Relaxed structures from a DFT study of the etch step *NbOCl2 + *Cl → NbOCl3(g) (the Nb is an adatom, and takes Cl from the terrace) on Nb(110) with 4.9 Cl per nm² on its terrace

They can include metastable forms and reference structures, such as a clean host or a free molecule. Learned potentials proposed many of the starting structures, and made any amorphous part.

A slab (Cl8Nb65O), relaxed in r2SCAN+rVV10 with the first 32 atoms held:
74
Lattice="11.4108 0 0 -3.8036 10.7582 0 0 0 22.5" pbc="T T F"
Nb 0.951 1.345 6
Nb 3.804 1.345 6
Nb 6.656 1.345 6
Nb 9.509 1.345 6
Nb 0 4.034 6
Nb 2.853 4.034 6
Nb 5.705 4.034 6
Nb 8.558 4.034 6
Nb -0.951 6.724 6
Nb 1.902 6.724 6
Nb 4.755 6.724 6
Nb 7.607 6.724 6
Nb -1.902 9.413 6
Nb 0.951 9.413 6
Nb 3.804 9.413 6
Nb 6.656 9.413 6
Nb 0 0 8.329
Nb 2.853 0 8.329
Nb 5.705 0 8.329
Nb 8.558 0 8.329
Nb -0.951 2.69 8.329
Nb 1.902 2.69 8.329
Nb 4.755 2.69 8.329
Nb 7.607 2.69 8.329
Nb -1.902 5.379 8.329
Nb 0.951 5.379 8.329
Nb 3.804 5.379 8.329
Nb 6.656 5.379 8.329
Nb -2.853 8.069 8.329
Nb 0 8.069 8.329
Nb 2.853 8.069 8.329
Nb 5.705 8.069 8.329
Nb 0.916 1.348 10.646
Nb 3.832 1.332 10.641
Nb 6.711 1.347 10.648
Nb 5.731 4.008 10.605
Nb -0.036 4.067 10.627
Nb 2.834 4.051 10.578
Nb 8.58 4.067 10.624
Nb -0.989 6.728 10.638
Nb 7.604 6.726 10.643
Nb 9.51 1.343 10.661
Nb 1.875 6.736 10.651
Nb 4.776 6.711 10.684
Nb -1.88 9.442 10.655
Nb 0.952 9.391 10.652
Nb 3.81 9.401 10.687
Nb 6.672 9.405 10.688
Nb 1.831 2.697 12.78
Nb 4.794 2.624 12.939
Nb 7.687 2.762 12.892
Nb 3.836 5.353 12.87
Nb -0.064 8.033 12.894
Nb 1.986 10.698 12.898
Nb -0.001 0.039 13.009
Nb 6.636 5.304 12.953
Nb 9.427 5.459 13.022
Nb 5.798 8.047 12.979
Nb -2.788 8.159 13.038
Nb 2.901 0.102 13.091
Nb 10.419 2.757 13.08
Nb 0.878 5.426 13.068
Nb 2.86 8.108 13.095
Nb 4.789 10.714 13.108
O 3.246 1.857 14.266
Cl 6.504 1.537 14.777
Nb 3.061 3.818 14.777
Cl 7.62 6.646 14.833
Cl 0.971 9.312 14.821
Cl 10.021 1.092 14.941
Cl -2.428 9.838 14.95
Cl -0.649 4.495 14.964
Cl 2.42 6.228 15.042
Cl 4.479 8.935 14.952

A slab (Cl8Nb65O), relaxed in r2SCAN+rVV10 with the first 32 atoms held:
74
Lattice="11.4108 0 0 -3.8036 10.7582 0 0 0 22.5" pbc="T T F"
Nb 0.951 1.345 6
Nb 3.804 1.345 6
Nb 6.656 1.345 6
Nb 9.509 1.345 6
Nb 0 4.034 6
Nb 2.853 4.034 6
Nb 5.705 4.034 6
Nb 8.558 4.034 6
Nb -0.951 6.724 6
Nb 1.902 6.724 6
Nb 4.755 6.724 6
Nb 7.607 6.724 6
Nb -1.902 9.413 6
Nb 0.951 9.413 6
Nb 3.804 9.413 6
Nb 6.656 9.413 6
Nb 0 0 8.329
Nb 2.853 0 8.329
Nb 5.705 0 8.329
Nb 8.558 0 8.329
Nb -0.951 2.69 8.329
Nb 1.902 2.69 8.329
Nb 4.755 2.69 8.329
Nb 7.607 2.69 8.329
Nb -1.902 5.379 8.329
Nb 0.951 5.379 8.329
Nb 3.804 5.379 8.329
Nb 6.656 5.379 8.329
Nb -2.853 8.069 8.329
Nb 0 8.069 8.329
Nb 2.853 8.069 8.329
Nb 5.705 8.069 8.329
Nb 4.785 6.726 10.544
Nb 2.835 3.973 10.612
Nb 5.741 4.011 10.613
Nb 8.579 3.993 10.644
Nb -0.954 6.703 10.648
Nb 1.869 6.75 10.635
Nb 7.659 6.727 10.593
Nb 3.812 1.334 10.682
Nb 9.488 1.345 10.665
Nb 0.937 1.355 10.683
Nb 6.683 1.372 10.651
Nb 0.005 4.044 10.665
Nb -1.906 9.414 10.7
Nb 3.774 9.423 10.652
Nb 6.638 9.416 10.684
Nb 0.952 9.455 10.661
Nb 3.796 5.276 12.661
Nb 5.762 0.106 12.911
Nb 11.365 0.052 12.903
Nb 6.753 5.343 12.909
Nb 9.515 5.318 12.924
Nb 5.735 7.935 12.878
Nb -0.037 8.095 12.895
Nb 1.9 2.684 13.022
Nb 2.787 8.035 13.043
Nb 2.821 0.025 13.122
Nb -0.939 2.74 13.06
Nb 4.793 2.705 13.123
Nb 7.637 2.664 13.065
Nb 1.029 5.463 13.086
Nb 8.542 8.022 13.051
Nb 4.688 10.699 13.065
O 2.685 6.293 14.269
Nb 4.74 6.119 14.771
Cl -1.163 6.802 14.839
Cl 1.086 9.401 14.788
Cl 9.162 1.552 14.921
Cl 0.517 3.708 14.938
Cl -2.651 9.83 14.9
Cl 3.333 1.778 14.98
Cl 4.484 8.763 15.019
Cl 6.198 4.01 15.091

A slab (Cl8Nb65O), relaxed in r2SCAN+rVV10 with the first 32 atoms held:
74
Lattice="11.4108 0 0 -3.8036 10.7582 0 0 0 22.5" pbc="T T F"
Nb 0.951 1.345 6
Nb 3.804 1.345 6
Nb 6.656 1.345 6
Nb 9.509 1.345 6
Nb 0 4.034 6
Nb 2.853 4.034 6
Nb 5.705 4.034 6
Nb 8.558 4.034 6
Nb -0.951 6.724 6
Nb 1.902 6.724 6
Nb 4.755 6.724 6
Nb 7.607 6.724 6
Nb -1.902 9.413 6
Nb 0.951 9.413 6
Nb 3.804 9.413 6
Nb 6.656 9.413 6
Nb 0 0 8.329
Nb 2.853 0 8.329
Nb 5.705 0 8.329
Nb 8.558 0 8.329
Nb -0.951 2.69 8.329
Nb 1.902 2.69 8.329
Nb 4.755 2.69 8.329
Nb 7.607 2.69 8.329
Nb -1.902 5.379 8.329
Nb 0.951 5.379 8.329
Nb 3.804 5.379 8.329
Nb 6.656 5.379 8.329
Nb -2.853 8.069 8.329
Nb 0 8.069 8.329
Nb 2.853 8.069 8.329
Nb 5.705 8.069 8.329
Nb 0.886 1.329 10.599
Nb 3.826 1.326 10.616
Nb 6.697 1.362 10.621
Nb 5.725 4.015 10.648
Nb -0.037 4.078 10.62
Nb 2.875 4.074 10.576
Nb 1.894 6.756 10.642
Nb 9.502 1.356 10.658
Nb 8.548 4.042 10.702
Nb -0.982 6.737 10.651
Nb 4.778 6.69 10.68
Nb 7.615 6.715 10.652
Nb -1.896 9.436 10.654
Nb 0.952 9.419 10.674
Nb 3.797 9.382 10.657
Nb 6.65 9.402 10.681
Nb 1.816 2.649 12.663
Nb 5.826 0.062 12.825
Nb 11.383 0.047 12.939
Nb 3.776 5.298 12.941
Nb 5.739 7.978 12.935
Nb -0.08 8.097 12.917
Nb 6.618 5.294 13.045
Nb -1.925 5.452 13.022
Nb 0.894 5.476 13.016
Nb -2.825 8.136 13.039
Nb 2.866 0.068 13.082
Nb 4.698 2.64 13.07
Nb 7.639 2.624 13.055
Nb -0.921 2.778 13.065
Nb 2.857 8.047 13.098
Nb 4.756 10.716 13.053
O 3.144 1.907 14.321
Nb 2.198 3.644 14.824
Cl 1.016 9.488 14.762
Cl 9.259 1.528 14.908
Cl 7.851 6.556 14.874
Cl 4.485 8.971 14.92
Cl -2.558 9.905 14.937
Cl 6.2 3.589 14.957
Cl 2.453 6.199 15.039
Cl -0.442 4.491 15.053

A slab (Cl5Nb64), relaxed in r2SCAN+rVV10 with the first 32 atoms held:
69
Lattice="11.4108 0 0 -3.8036 10.7582 0 0 0 22.5" pbc="T T F"
Nb 0.951 1.345 6
Nb 3.804 1.345 6
Nb 6.656 1.345 6
Nb 9.509 1.345 6
Nb 0 4.034 6
Nb 2.853 4.034 6
Nb 5.705 4.034 6
Nb 8.558 4.034 6
Nb -0.951 6.724 6
Nb 1.902 6.724 6
Nb 4.755 6.724 6
Nb 7.607 6.724 6
Nb -1.902 9.413 6
Nb 0.951 9.413 6
Nb 3.804 9.413 6
Nb 6.656 9.413 6
Nb 0 0 8.329
Nb 2.853 0 8.329
Nb 5.705 0 8.329
Nb 8.558 0 8.329
Nb -0.951 2.69 8.329
Nb 1.902 2.69 8.329
Nb 4.755 2.69 8.329
Nb 7.607 2.69 8.329
Nb -1.902 5.379 8.329
Nb 0.951 5.379 8.329
Nb 3.804 5.379 8.329
Nb 6.656 5.379 8.329
Nb -2.853 8.069 8.329
Nb 0 8.069 8.329
Nb 2.853 8.069 8.329
Nb 5.705 8.069 8.329
Nb 3.792 1.346 10.647
Nb 6.659 1.368 10.618
Nb 0.019 4.037 10.609
Nb 2.853 4.034 10.611
Nb 5.687 4.032 10.609
Nb -0.954 6.701 10.617
Nb 1.914 6.723 10.647
Nb 0.929 1.349 10.66
Nb 9.488 1.358 10.674
Nb 8.558 4.034 10.665
Nb 4.776 6.719 10.66
Nb 7.628 6.71 10.674
Nb -1.892 9.427 10.704
Nb 0.951 9.414 10.69
Nb 3.794 9.4 10.704
Nb 6.656 9.413 10.722
Nb -0.015 0.084 12.925
Nb 5.696 0.128 12.877
Nb -0.934 2.749 12.94
Nb 1.877 2.705 12.866
Nb 4.695 2.723 12.869
Nb 7.512 2.722 12.914
Nb -1.806 5.346 12.913
Nb 1.011 5.345 12.868
Nb 6.639 5.32 12.94
Nb 3.828 5.364 12.866
Nb 0.009 7.941 12.876
Nb 5.719 7.985 12.925
Nb 2.837 0.041 13.019
Nb 8.494 0.009 13.031
Nb 2.867 8.028 13.02
Nb -2.79 8.06 13.031
Cl 0.951 9.413 14.709
Cl 9.082 1.769 14.819
Cl 8.037 6.298 14.819
Cl 4.438 9.009 14.879
Cl -2.538 9.818 14.879

A slab (Cl8Nb65O), relaxed in r2SCAN+rVV10 with the first 32 atoms held:
74
Lattice="11.4108 0 0 -3.8036 10.7582 0 0 0 22.5" pbc="T T F"
Nb 0.951 1.345 6
Nb 3.804 1.345 6
Nb 6.656 1.345 6
Nb 9.509 1.345 6
Nb 0 4.034 6
Nb 2.853 4.034 6
Nb 5.705 4.034 6
Nb 8.558 4.034 6
Nb -0.951 6.724 6
Nb 1.902 6.724 6
Nb 4.755 6.724 6
Nb 7.607 6.724 6
Nb -1.902 9.413 6
Nb 0.951 9.413 6
Nb 3.804 9.413 6
Nb 6.656 9.413 6
Nb 0 0 8.329
Nb 2.853 0 8.329
Nb 5.705 0 8.329
Nb 8.558 0 8.329
Nb -0.951 2.69 8.329
Nb 1.902 2.69 8.329
Nb 4.755 2.69 8.329
Nb 7.607 2.69 8.329
Nb -1.902 5.379 8.329
Nb 0.951 5.379 8.329
Nb 3.804 5.379 8.329
Nb 6.656 5.379 8.329
Nb -2.853 8.069 8.329
Nb 0 8.069 8.329
Nb 2.853 8.069 8.329
Nb 5.705 8.069 8.329
Nb 2.852 4.049 10.633
Nb 5.662 4.008 10.623
Nb 8.565 4.002 10.624
Nb 0.025 4.055 10.61
Nb -0.949 6.712 10.647
Nb 4.737 6.747 10.605
Nb 7.637 6.75 10.636
Nb 0.959 9.414 10.634
Nb 3.773 9.417 10.621
Nb 0.955 1.331 10.701
Nb 3.819 1.344 10.695
Nb 9.502 1.334 10.671
Nb 6.659 1.35 10.667
Nb 1.876 6.742 10.677
Nb -1.88 9.388 10.658
Nb 6.654 9.41 10.654
Nb -0.872 2.751 12.844
Nb 6.666 5.305 12.773
Nb 1.913 2.766 12.948
Nb 0.884 5.373 12.947
Nb -0.931 10.699 12.906
Nb 4.687 10.688 12.858
Nb 9.546 5.269 13.009
Nb 3.754 5.452 12.96
Nb 5.68 8.039 12.995
Nb -2.841 8.084 12.988
Nb -0.022 8.113 13.025
Nb 2.86 8.117 13.013
Nb 7.607 10.69 13.013
Nb 5.677 0.031 13.069
Nb 7.638 2.633 13.103
Nb 4.766 2.751 13.051
O 4.155 7.147 14.336
Cl 9.578 1.294 14.72
Cl 1.557 1.041 14.815
Nb 5.684 5.973 14.946
Cl -0.616 6.455 14.873
Cl 1.373 9.125 14.924
Cl 6.117 1.649 14.96
Cl 7.945 4.51 15.015
Cl 3.95 4.164 15.236
Cl 7.105 8.056 15.243

A slab (Cl8Nb65O), relaxed in r2SCAN+rVV10 with the first 32 atoms held:
74
Lattice="11.4108 0 0 -3.8036 10.7582 0 0 0 22.5" pbc="T T F"
Nb 0.951 1.345 6
Nb 3.804 1.345 6
Nb 6.656 1.345 6
Nb 9.509 1.345 6
Nb 0 4.034 6
Nb 2.853 4.034 6
Nb 5.705 4.034 6
Nb 8.558 4.034 6
Nb -0.951 6.724 6
Nb 1.902 6.724 6
Nb 4.755 6.724 6
Nb 7.607 6.724 6
Nb -1.902 9.413 6
Nb 0.951 9.413 6
Nb 3.804 9.413 6
Nb 6.656 9.413 6
Nb 0 0 8.329
Nb 2.853 0 8.329
Nb 5.705 0 8.329
Nb 8.558 0 8.329
Nb -0.951 2.69 8.329
Nb 1.902 2.69 8.329
Nb 4.755 2.69 8.329
Nb 7.607 2.69 8.329
Nb -1.902 5.379 8.329
Nb 0.951 5.379 8.329
Nb 3.804 5.379 8.329
Nb 6.656 5.379 8.329
Nb -2.853 8.069 8.329
Nb 0 8.069 8.329
Nb 2.853 8.069 8.329
Nb 5.705 8.069 8.329
Nb 5.661 4 10.634
Nb 0.023 4.051 10.641
Nb -0.952 6.71 10.607
Nb 4.736 6.736 10.595
Nb 7.629 6.749 10.623
Nb 1.894 6.762 10.614
Nb 3.761 9.413 10.624
Nb 6.658 9.417 10.65
Nb 0.955 1.342 10.724
Nb 3.83 1.34 10.704
Nb 9.494 1.321 10.652
Nb 6.662 1.358 10.666
Nb 2.841 4.042 10.659
Nb 8.592 4.016 10.667
Nb -1.877 9.407 10.653
Nb 0.953 9.409 10.653
Nb 6.682 5.314 12.764
Nb 4.685 10.711 12.85
Nb -0.91 2.673 12.889
Nb 0.916 5.495 12.878
Nb -2.797 8.013 12.92
Nb -0.89 10.713 12.914
Nb -1.842 5.392 13.004
Nb 3.773 5.456 12.967
Nb -0.06 8.032 12.964
Nb 2.826 8.093 13.014
Nb 5.657 8.051 12.958
Nb 7.595 10.752 13.039
Nb 5.711 0.045 13.061
Nb 7.647 2.631 13.114
Nb 1.908 2.712 13.05
Nb 4.75 2.733 13.058
O 4.163 7.173 14.327
Cl 9.583 1.17 14.778
Cl 0.218 4.01 14.795
Cl 1.629 0.882 14.879
Nb 5.739 6.055 14.926
Cl 1.189 9.14 14.87
Cl 6.118 1.663 14.979
Cl 8.018 4.591 15.001
Cl 4.015 4.22 15.245
Cl 7.135 8.18 15.152

A slab (Cl8Nb65O), relaxed in r2SCAN+rVV10 with the first 32 atoms held:
74
Lattice="11.4108 0 0 -3.8036 10.7582 0 0 0 22.5" pbc="T T F"
Nb 0.951 1.345 6
Nb 3.804 1.345 6
Nb 6.656 1.345 6
Nb 9.509 1.345 6
Nb 0 4.034 6
Nb 2.853 4.034 6
Nb 5.705 4.034 6
Nb 8.558 4.034 6
Nb -0.951 6.724 6
Nb 1.902 6.724 6
Nb 4.755 6.724 6
Nb 7.607 6.724 6
Nb -1.902 9.413 6
Nb 0.951 9.413 6
Nb 3.804 9.413 6
Nb 6.656 9.413 6
Nb 0 0 8.329
Nb 2.853 0 8.329
Nb 5.705 0 8.329
Nb 8.558 0 8.329
Nb -0.951 2.69 8.329
Nb 1.902 2.69 8.329
Nb 4.755 2.69 8.329
Nb 7.607 2.69 8.329
Nb -1.902 5.379 8.329
Nb 0.951 5.379 8.329
Nb 3.804 5.379 8.329
Nb 6.656 5.379 8.329
Nb -2.853 8.069 8.329
Nb 0 8.069 8.329
Nb 2.853 8.069 8.329
Nb 5.705 8.069 8.329
Nb 0.957 1.325 10.647
Nb 3.828 1.362 10.616
Nb 5.681 3.996 10.625
Nb 8.618 4.027 10.631
Nb -0.93 6.743 10.649
Nb 4.713 6.75 10.61
Nb 7.625 6.762 10.613
Nb 0.931 9.399 10.624
Nb 6.66 1.329 10.658
Nb 9.493 1.32 10.688
Nb 0.012 4.027 10.654
Nb 2.831 4.037 10.657
Nb 1.885 6.739 10.689
Nb -1.899 9.409 10.666
Nb 3.775 9.429 10.657
Nb 6.655 9.406 10.667
Nb 6.694 5.345 12.733
Nb 2.894 0.081 12.938
Nb 1.953 2.653 12.899
Nb -1.826 5.41 12.87
Nb 3.813 5.376 12.949
Nb -3.781 10.72 12.871
Nb 1.813 10.744 12.893
Nb 7.687 2.681 12.953
Nb 5.629 8.032 12.981
Nb -0.084 8.123 13.015
Nb 4.682 10.755 13.021
Nb -0.898 2.625 13.06
Nb 4.742 2.668 13.058
Nb 0.859 5.414 13.077
Nb 8.514 8.043 13.092
Nb 2.797 8.093 13.051
O 4.191 7.084 14.292
Cl 6.532 1.367 14.812
Cl 10.075 0.792 14.88
Cl 0.607 3.636 14.905
Cl 8.111 4.506 14.886
Nb 5.709 5.876 14.914
Cl 1.264 7.118 14.938
Cl -1.533 9.346 14.857
Cl 4.1 4.004 15.248
Cl 6.955 7.996 15.292
